Relaxed structures: W(110) on Mo2N(101) (anti-anatase structure)

The metal film is strained to fit the substrate, and the learned potential PET-MAD placed it. DFT then relaxed the substrate's upper half and the film's two nearest planes, with the rest of the film rigid.

The substrate's slab alone (36 Mo and 18 N atoms), relaxed in r2SCAN+rVV10:
54
Lattice="1.3285 -7.6785 0 6.7812 3.8392 0 0 0 29.6878" pbc="T T F"
N 1.841 -5.582 5.5
N 3.659 -1.743 5.5
N 5.476 2.097 5.5
Mo 2.749 -3.659 5.693
Mo 7.713 -3.659 5.693
Mo 4.566 0.18 5.693
N 1.065 -2.866 6.407
N 6.029 -2.866 6.407
N 2.883 0.973 6.407
Mo 5.165 -4.809 6.519
Mo 2.019 -0.969 6.519
Mo 6.982 -0.969 6.519
Mo 2.624 -5.95 7.386
Mo 4.441 -2.111 7.386
Mo 6.259 1.728 7.386
Mo 2.132 -3.372 8.244
Mo 7.096 -3.372 8.244
Mo 3.949 0.467 8.244
Mo 4.655 -4.564 9.161
N 0.487 -2.593 9.241
N 5.451 -2.593 9.241
Mo 1.509 -0.724 9.161
Mo 6.473 -0.724 9.161
N 2.305 1.246 9.241
Mo 1.974 -5.634 10.222
N 2.971 -3.756 10.17
N 7.935 -3.756 10.17
Mo 3.792 -1.795 10.222
N 4.788 0.083 10.17
Mo 5.609 2.044 10.222
Mo 1.289 -2.966 11.172
Mo 6.275 -2.94 11.198
Mo 3.117 0.903 11.165
Mo 4.034 -4.27 11.952
Mo 0.851 -0.435 11.985
Mo 5.866 -0.409 12.025
Mo 1.436 -5.385 12.818
N 2.347 -3.484 12.895
Mo 3.146 -1.448 12.947
N 4.139 0.365 12.927
N 7.258 -3.507 12.953
Mo 4.916 2.354 13.076
Mo 2.49 1.097 13.956
Mo 0.785 -2.951 14.06
Mo 5.957 -2.49 14.15
Mo 3.578 -3.773 14.515
Mo 0.216 -0.154 14.643
Mo 4.954 -0.025 14.752
Mo 2.744 -1.47 15.398
N 6.61 -0.87 15.401
Mo 1.657 -5.373 15.507
Mo 4.399 2.322 15.557
N 0.775 -1.657 15.681
N 3.751 -5.378 15.754

The substrate's slab alone (36 Mo and 18 N atoms), relaxed in r2SCAN+rVV10:
54
Lattice="1.3285 -7.6785 0 6.7812 3.8392 0 0 0 29.6878" pbc="T T F"
N 1.841 -5.582 5.5
N 3.659 -1.743 5.5
N 5.476 2.097 5.5
Mo 2.749 -3.659 5.693
Mo 7.713 -3.659 5.693
Mo 4.566 0.18 5.693
N 1.065 -2.866 6.407
N 6.029 -2.866 6.407
N 2.883 0.973 6.407
Mo 5.165 -4.809 6.519
Mo 2.019 -0.969 6.519
Mo 6.982 -0.969 6.519
Mo 2.624 -5.95 7.386
Mo 4.441 -2.111 7.386
Mo 6.259 1.728 7.386
Mo 2.132 -3.372 8.244
Mo 7.096 -3.372 8.244
Mo 3.949 0.467 8.244
Mo 4.655 -4.564 9.161
N 0.487 -2.593 9.241
N 5.451 -2.593 9.241
Mo 1.509 -0.724 9.161
Mo 6.473 -0.724 9.161
N 2.305 1.246 9.241
Mo 1.974 -5.634 10.222
N 2.971 -3.756 10.17
N 7.935 -3.756 10.17
Mo 3.792 -1.795 10.222
N 4.788 0.083 10.17
Mo 5.609 2.044 10.222
Mo 1.302 -2.933 11.166
Mo 6.266 -2.933 11.166
Mo 3.12 0.906 11.166
Mo 4.026 -4.251 11.987
Mo 0.88 -0.412 11.987
Mo 5.844 -0.412 11.987
Mo 1.387 -5.355 12.933
N 2.317 -3.497 12.925
N 7.281 -3.497 12.925
Mo 3.205 -1.516 12.933
N 4.134 0.342 12.925
Mo 5.022 2.323 12.933
Mo 0.783 -2.755 14.033
Mo 5.747 -2.755 14.033
Mo 2.601 1.084 14.033
Mo 3.379 -3.886 14.634
Mo 0.233 -0.047 14.634
Mo 5.196 -0.047 14.634
Mo 0.984 -5.29 15.431
Mo 2.801 -1.45 15.431
Mo 4.619 2.389 15.431
N 4.036 -5.372 15.699
N 0.89 -1.533 15.699
N 5.854 -1.533 15.699

The strained film alone (32 W atoms), relaxed in r2SCAN+rVV10:
32
Lattice="1.3285 -7.6785 0 6.7812 3.8392 0 0 0 29.6878" pbc="T T F"
W 3.706 -6.176 18.079
W 2.36 -3.776 18.079
W 5.069 -3.296 18.079
W 7.778 -2.816 18.079
W 1.014 -1.376 18.079
W 3.723 -0.897 18.079
W 6.432 -0.417 18.079
W 5.086 1.983 18.079
W 1.682 -5.217 20.228
W 4.391 -4.737 20.228
W 7.1 -4.257 20.228
W 3.045 -2.337 20.228
W 5.754 -1.857 20.228
W 1.7 0.062 20.228
W 4.409 0.542 20.228
W 7.117 1.022 20.228
W 3.708 -6.176 22.457
W 2.362 -3.777 22.457
W 5.071 -3.297 22.457
W 7.78 -2.817 22.457
W 1.016 -1.377 22.457
W 3.725 -0.897 22.457
W 6.434 -0.418 22.457
W 5.089 1.982 22.457
W 1.681 -5.217 24.692
W 4.39 -4.737 24.692
W 7.099 -4.257 24.692
W 3.044 -2.337 24.692
W 5.753 -1.857 24.692
W 1.698 0.062 24.692
W 4.407 0.542 24.692
W 7.116 1.022 24.692
